Relaxed crystal structures

YIn(PO4)2 (I-4m2), relaxed in r2SCAN:
{"group": "I-4m2", "cell": {"a": 6.817, "c": 5.949}, "sites": [["Y", "2a", 0, 0, 0], ["In", "2c", 0, 0.5, 0.25], ["P", "2b", 0, 0, 0.5], ["P", "2d", 0, 0.5, 0.75], ["O", "8i", 0.1774, 0, 0.6614], ["O", "8i", 0.3258, 0, 0.085]]}

YSc(PO4)2 (I-4m2), relaxed in r2SCAN:
{"group": "I-4m2", "cell": {"a": 6.767, "c": 5.9}, "sites": [["Y", "2a", 0, 0, 0], ["Sc", "2c", 0, 0.5, 0.25], ["P", "2b", 0, 0, 0.5], ["P", "2d", 0, 0.5, 0.75], ["O", "8i", 0.1805, 0, 0.6601], ["O", "8i", 0.3265, 0, 0.0822]]}

CsTa(PO4)2 (P-3m1), relaxed in r2SCAN:
{"group": "P-3m1", "cell": {"a": 5.225, "c": 8.776}, "sites": [["Cs", "1a", 0, 0, 0], ["Ta", "1b", 0, 0, 0.5], ["P", "2d", "1/3", "2/3", 0.3007], ["O", "2d", "1/3", "2/3", 0.1324], ["O", "6i", 0.1753, 0.8247, 0.3697]]}
